Relaxed structures: Fm-3m Pt(100) on Pnma Ir3Si4(100)

8 cells of Pt(100) on 3 of Ir3Si4(100), with [011] along [001]; the film is strained by +4.0% and −0.5% in the plane and −3.0% along its normal. The learned potential PET-MAD placed the film on the substrate, for up to three pairs of terminations. DFT then relaxed up to 6 Å on each side of the interface, with the rest of the substrate held and the rest of the film rigid, and the same atoms of each slab alone.

The interface (Ir36Pt48Si48), relaxed in r2SCAN+rVV10:
132
Lattice="0 5.7901 0 -11.073 0 0 0 0 43.2" pbc="T T F"
Si -8.304 2.576 7.242
Si -4.613 2.576 7.242
Si -0.922 2.576 7.242
Ir -10.151 1.188 7.581
Ir -6.46 1.188 7.581
Ir -2.769 1.188 7.581
Ir -8.306 4.546 8.636
Ir -4.615 4.546 8.636
Ir -0.924 4.546 8.636
Si -10.152 3.057 8.975
Si -6.46 3.057 8.975
Si -2.769 3.057 8.975
Si -10.149 0.388 9.745
Si -6.458 0.388 9.745
Si -2.767 0.388 9.745
Si -8.303 3.535 10.744
Si -4.612 3.535 10.744
Si -0.921 3.535 10.744
Ir -10.151 2.257 11.328
Ir -6.46 2.257 11.328
Ir -2.769 2.257 11.328
Ir -8.307 0.01 11.367
Ir -4.616 0.01 11.367
Ir -0.925 0.01 11.367
Si -10.15 4.536 12.373
Si -6.459 4.536 12.373
Si -2.768 4.536 12.373
Si -8.305 1.641 13.126
Si -4.614 1.641 13.126
Si -0.923 1.641 13.126
Ir -10.15 2.893 14.142
Ir -6.459 2.893 14.142
Ir -2.768 2.893 14.142
Ir -8.305 5.17 14.182
Ir -4.614 5.17 14.182
Ir -0.923 5.17 14.182
Si -10.15 0.646 14.755
Si -6.459 0.646 14.755
Si -2.768 0.646 14.755
Si -8.305 3.342 15.752
Si -4.614 3.342 15.752
Si -0.923 3.342 15.752
Si -8.305 0.152 16.527
Si -4.614 0.152 16.527
Si -0.923 0.152 16.527
Ir -10.15 1.764 16.872
Ir -6.459 1.764 16.872
Ir -2.768 1.764 16.872
Ir -8.305 4.026 18.056
Ir -4.614 4.026 18.056
Ir -0.923 4.026 18.056
Si -10.15 5.638 18.401
Si -6.459 5.638 18.401
Si -2.768 5.638 18.401
Si -10.15 2.448 19.175
Si -6.459 2.448 19.175
Si -2.768 2.448 19.175
Si -8.305 5.147 20.186
Si -4.615 5.159 20.184
Si -0.922 5.159 20.184
Ir -10.15 0.621 20.75
Ir -6.461 0.621 20.749
Ir -2.768 0.634 20.71
Ir -8.306 2.891 20.774
Ir -4.625 2.908 20.776
Ir -0.912 2.908 20.776
Si -2.769 4.147 21.817
Si -10.14 4.155 21.832
Si -6.471 4.154 21.832
Si -8.308 1.267 22.645
Si -4.635 1.362 22.622
Si -0.906 1.362 22.622
Ir -2.771 0.097 23.451
Ir -8.309 3.502 23.495
Ir -4.669 3.575 23.533
Ir -0.87 3.574 23.534
Ir -10.195 0.062 23.57
Ir -6.421 0.062 23.568
Si -2.77 2.367 24.329
Si -10.138 2.292 24.504
Si -6.476 2.294 24.498
Si -8.306 5.339 24.942
Si -4.354 5.236 25.179
Si -1.197 5.232 25.18
Pt -2.775 0.867 26.228
Pt -8.315 3.333 26.225
Pt -10.893 0.826 26.338
Pt -5.737 0.827 26.335
Pt -11.069 3.573 26.337
Pt -5.56 3.576 26.336
Pt -2.779 3.659 26.382
Pt -8.316 0.678 26.838
Pt -4.149 2.126 28.371
Pt -1.41 2.127 28.372
Pt -9.74 4.942 28.448
Pt -6.891 4.941 28.447
Pt -4.164 5.093 28.369
Pt -1.394 5.093 28.369
Pt -9.752 2.22 28.474
Pt -6.879 2.219 28.473
Pt -8.316 0.687 30.301
Pt -5.543 0.703 30.339
Pt -2.78 0.707 30.33
Pt -0.017 0.703 30.338
Pt -5.506 3.605 30.348
Pt -2.78 3.603 30.297
Pt -0.053 3.605 30.349
Pt -8.316 3.589 30.387
Pt -9.7 2.155 32.237
Pt -6.932 2.155 32.237
Pt -4.163 2.155 32.237
Pt -1.395 2.155 32.237
Pt -9.7 5.05 32.237
Pt -6.932 5.05 32.237
Pt -4.163 5.05 32.237
Pt -1.395 5.05 32.237
Pt -8.314 0.707 34.14
Pt -5.546 0.707 34.14
Pt -2.778 0.707 34.14
Pt -0.009 0.707 34.14
Pt -8.314 3.602 34.14
Pt -5.546 3.602 34.14
Pt -2.778 3.602 34.14
Pt -0.009 3.602 34.14
Pt -9.697 2.157 35.996
Pt -6.928 2.157 35.996
Pt -4.16 2.157 35.996
Pt -1.392 2.157 35.996
Pt -9.697 5.052 35.996
Pt -6.928 5.052 35.996
Pt -4.16 5.052 35.996
Pt -1.392 5.052 35.996

The strained slab of Fm-3m Pt(100) alone (Pt48), relaxed in r2SCAN+rVV10:
48
Lattice="0 5.7901 0 -11.073 0 0 0 0 23.04" pbc="T T F"
Pt -8.318 0.749 6.816
Pt -5.55 0.749 6.817
Pt -2.781 0.748 6.816
Pt -0.013 0.747 6.816
Pt -8.318 3.645 6.816
Pt -5.55 3.644 6.816
Pt -2.781 3.646 6.816
Pt -0.013 3.646 6.816
Pt -9.703 2.196 8.677
Pt -6.934 2.196 8.678
Pt -4.166 2.196 8.678
Pt -1.398 2.196 8.677
Pt -9.702 5.092 8.679
Pt -6.934 5.091 8.678
Pt -4.166 5.091 8.679
Pt -1.398 5.091 8.679
Pt -8.319 0.748 10.57
Pt -5.551 0.748 10.57
Pt -2.783 0.748 10.57
Pt -0.015 0.749 10.57
Pt -8.32 3.643 10.57
Pt -5.551 3.643 10.57
Pt -2.783 3.643 10.57
Pt -0.015 3.643 10.57
Pt -9.704 2.195 12.471
Pt -6.936 2.195 12.471
Pt -4.167 2.195 12.471
Pt -1.399 2.195 12.471
Pt -9.704 5.09 12.471
Pt -6.936 5.09 12.471
Pt -4.167 5.09 12.471
Pt -1.399 5.09 12.471
Pt -8.318 0.748 14.373
Pt -5.55 0.748 14.373
Pt -2.782 0.748 14.373
Pt -0.013 0.748 14.373
Pt -8.318 3.643 14.373
Pt -5.55 3.643 14.373
Pt -2.782 3.643 14.373
Pt -0.013 3.643 14.373
Pt -9.701 2.197 16.23
Pt -6.932 2.197 16.23
Pt -4.164 2.197 16.23
Pt -1.396 2.197 16.23
Pt -9.701 5.093 16.23
Pt -6.932 5.093 16.23
Pt -4.164 5.093 16.23
Pt -1.396 5.093 16.23

The interface (Ir36Pt48Si48), relaxed in r2SCAN+rVV10:
132
Lattice="0 5.7901 0 -11.073 0 0 0 0 43.2" pbc="T T F"
Si -8.31 1.752 7.185
Si -4.619 1.752 7.185
Si -0.928 1.752 7.185
Ir -10.156 2.943 8.117
Ir -6.465 2.943 8.117
Ir -2.774 2.943 8.117
Ir -8.313 5.164 8.069
Ir -4.622 5.164 8.069
Ir -0.931 5.164 8.069
Si -10.158 0.625 8.51
Si -6.467 0.625 8.51
Si -2.776 0.625 8.51
Si -8.308 3.32 9.642
Si -4.617 3.32 9.642
Si -0.926 3.32 9.642
Si -8.307 0.152 10.355
Si -4.616 0.152 10.355
Si -0.925 0.152 10.355
Ir -10.152 1.72 10.745
Ir -6.461 1.72 10.745
Ir -2.77 1.72 10.745
Ir -8.306 4.027 11.92
Ir -4.615 4.027 11.92
Ir -0.924 4.027 11.92
Si -10.15 5.638 12.265
Si -6.459 5.638 12.265
Si -2.768 5.638 12.265
Si -10.15 2.448 13.04
Si -6.459 2.448 13.04
Si -2.768 2.448 13.04
Si -8.305 5.144 14.037
Si -4.614 5.144 14.037
Si -0.923 5.144 14.037
Ir -10.15 0.62 14.61
Ir -6.459 0.62 14.61
Ir -2.768 0.62 14.61
Ir -8.305 2.897 14.65
Ir -4.614 2.897 14.65
Ir -0.923 2.897 14.65
Si -10.15 4.149 15.666
Si -6.459 4.149 15.666
Si -2.768 4.149 15.666
Si -8.305 1.254 16.419
Si -4.614 1.254 16.419
Si -0.923 1.254 16.419
Ir -10.15 0.002 17.435
Ir -6.459 0.002 17.435
Ir -2.768 0.002 17.435
Ir -8.305 3.515 17.476
Ir -4.614 3.515 17.476
Ir -0.923 3.515 17.476
Si -10.15 2.249 18.048
Si -6.459 2.249 18.048
Si -2.768 2.249 18.048
Si -8.305 5.343 19.046
Si -4.614 5.343 19.046
Si -0.923 5.343 19.046
Si -8.306 2.736 19.832
Si -4.614 2.727 19.814
Si -0.922 2.736 19.832
Ir -10.151 1.124 20.16
Ir -6.465 1.129 20.16
Ir -2.763 1.129 20.16
Ir -8.285 4.613 21.349
Ir -4.615 4.588 21.317
Ir -0.944 4.614 21.35
Si -6.447 3.043 21.748
Si -2.782 3.043 21.748
Si -10.151 3.068 21.738
Si -6.497 0.48 22.433
Si -2.733 0.481 22.434
Si -10.152 0.496 22.456
Si -8.25 3.574 23.602
Si -4.616 3.562 23.579
Si -0.98 3.574 23.601
Ir -4.615 0.113 23.807
Ir -8.298 0.095 23.941
Ir -0.932 0.095 23.942
Ir -10.152 2.341 24.055
Ir -6.449 2.269 24.137
Ir -2.782 2.271 24.137
Si -10.151 4.673 24.837
Si -6.3 4.795 25.182
Si -2.932 4.792 25.177
Pt -4.619 3.259 26.248
Pt -10.159 0.657 26.284
Pt -4.621 0.479 26.419
Pt -7.395 0.638 26.433
Pt -1.848 0.638 26.432
Pt -7.464 3.347 26.567
Pt -1.778 3.347 26.571
Pt -10.159 3.361 26.667
Pt -5.985 4.778 28.446
Pt -3.258 4.779 28.446
Pt -8.776 1.869 28.529
Pt -5.989 1.887 28.459
Pt -3.254 1.886 28.46
Pt -0.467 1.869 28.53
Pt -8.756 4.871 28.451
Pt -0.487 4.872 28.452
Pt -10.158 0.424 30.415
Pt -7.374 0.434 30.403
Pt -4.622 0.425 30.374
Pt -1.87 0.434 30.403
Pt -7.384 3.345 30.385
Pt -4.622 3.321 30.387
Pt -1.859 3.346 30.385
Pt -10.158 3.371 30.378
Pt -8.774 1.886 32.286
Pt -6.006 1.886 32.286
Pt -3.237 1.886 32.286
Pt -0.469 1.886 32.286
Pt -8.774 4.781 32.286
Pt -6.006 4.781 32.286
Pt -3.237 4.781 32.286
Pt -0.469 4.781 32.286
Pt -10.156 0.439 34.189
Pt -7.388 0.439 34.189
Pt -4.62 0.439 34.189
Pt -1.852 0.439 34.189
Pt -10.156 3.334 34.189
Pt -7.388 3.334 34.189
Pt -4.62 3.334 34.189
Pt -1.852 3.334 34.189
Pt -8.771 1.889 36.045
Pt -6.002 1.889 36.045
Pt -3.234 1.889 36.045
Pt -0.466 1.889 36.045
Pt -8.771 4.784 36.045
Pt -6.002 4.784 36.045
Pt -3.234 4.784 36.045
Pt -0.466 4.784 36.045

The interface (Ir36Pt48Si48), relaxed in r2SCAN+rVV10:
132
Lattice="0 5.7901 0 -11.073 0 0 0 0 43.2" pbc="T T F"
Si -10.154 0.451 7.05
Si -6.463 0.451 7.05
Si -2.772 0.451 7.05
Si -8.308 3.456 7.959
Si -4.617 3.456 7.959
Si -0.926 3.456 7.959
Ir -8.309 5.743 8.533
Ir -4.618 5.743 8.533
Ir -0.927 5.743 8.533
Ir -10.155 2.203 8.609
Ir -6.464 2.203 8.609
Ir -2.773 2.203 8.609
Si -10.155 4.491 9.544
Si -6.463 4.491 9.544
Si -2.772 4.491 9.544
Si -8.308 1.642 10.328
Si -4.617 1.642 10.328
Si -0.926 1.642 10.328
Ir -10.155 2.914 11.39
Ir -6.464 2.914 11.39
Ir -2.773 2.914 11.39
Ir -8.307 5.169 11.383
Ir -4.616 5.169 11.383
Ir -0.925 5.169 11.383
Si -10.152 0.644 11.952
Si -6.461 0.644 11.952
Si -2.77 0.644 11.952
Si -8.305 3.342 12.96
Si -4.614 3.342 12.96
Si -0.923 3.342 12.96
Si -8.305 0.152 13.735
Si -4.614 0.152 13.735
Si -0.923 0.152 13.735
Ir -10.15 1.764 14.079
Ir -6.459 1.764 14.079
Ir -2.768 1.764 14.079
Ir -8.305 4.026 15.264
Ir -4.614 4.026 15.264
Ir -0.923 4.026 15.264
Si -10.15 5.638 15.609
Si -6.459 5.638 15.609
Si -2.768 5.638 15.609
Si -10.15 2.448 16.383
Si -6.459 2.448 16.383
Si -2.768 2.448 16.383
Si -8.305 5.144 17.381
Si -4.614 5.144 17.381
Si -0.923 5.144 17.381
Ir -10.15 0.62 17.953
Ir -6.459 0.62 17.953
Ir -2.768 0.62 17.953
Ir -8.305 2.897 17.994
Ir -4.614 2.897 17.994
Ir -0.923 2.897 17.994
Si -10.15 4.149 19.01
Si -6.459 4.149 19.01
Si -2.768 4.149 19.01
Si -8.268 1.274 19.802
Si -4.657 1.275 19.802
Si -0.927 1.276 19.769
Ir -10.158 0.016 20.745
Ir -2.77 0.016 20.746
Ir -8.247 3.506 20.837
Ir -4.681 3.506 20.84
Ir -0.928 3.537 20.791
Ir -6.463 5.777 20.837
Si -10.132 2.283 21.378
Si -2.797 2.283 21.381
Si -6.465 2.165 21.691
Si -8.321 5.401 22.356
Si -4.608 5.401 22.361
Si -0.927 5.372 22.389
Si -0.927 2.774 23.108
Si -8.368 2.916 23.226
Si -4.565 2.914 23.23
Ir -10.139 1.181 23.438
Ir -2.79 1.177 23.439
Ir -6.468 1.816 24.053
Ir -0.927 4.673 24.6
Ir -8.674 4.892 24.586
Ir -4.263 4.891 24.592
Si -10.231 3.024 24.92
Si -2.696 3.027 24.913
Si -6.47 3.985 24.915
Pt -10.594 0.972 26.216
Pt -2.36 0.976 26.216
Pt -7.831 0.984 26.436
Pt -5.123 0.985 26.439
Pt -7.854 3.731 26.829
Pt -5.105 3.735 26.833
Pt -10.599 3.97 26.922
Pt -2.36 3.974 26.918
Pt -0.944 2.432 28.618
Pt -6.481 5.403 28.593
Pt -9.222 5.486 28.606
Pt -3.738 5.487 28.607
Pt -0.943 5.561 28.582
Pt -9.263 2.4 28.673
Pt -6.48 2.363 28.671
Pt -3.696 2.401 28.671
Pt -7.868 3.945 30.528
Pt -5.094 3.945 30.527
Pt -10.641 3.971 30.514
Pt -2.321 3.971 30.514
Pt -7.87 1.026 30.579
Pt -5.091 1.026 30.579
Pt -10.641 1.052 30.58
Pt -2.321 1.052 30.58
Pt -9.249 2.494 32.446
Pt -6.48 2.494 32.446
Pt -3.712 2.494 32.446
Pt -0.944 2.494 32.446
Pt -9.249 5.389 32.446
Pt -6.48 5.389 32.446
Pt -3.712 5.389 32.446
Pt -0.944 5.389 32.446
Pt -10.631 1.047 34.349
Pt -7.863 1.047 34.349
Pt -5.095 1.047 34.349
Pt -2.326 1.047 34.349
Pt -10.631 3.942 34.349
Pt -7.863 3.942 34.349
Pt -5.095 3.942 34.349
Pt -2.326 3.942 34.349
Pt -9.245 2.497 36.205
Pt -6.477 2.497 36.205
Pt -3.709 2.497 36.205
Pt -0.941 2.497 36.205
Pt -9.245 5.392 36.205
Pt -6.477 5.392 36.205
Pt -3.709 5.392 36.205
Pt -0.941 5.392 36.205
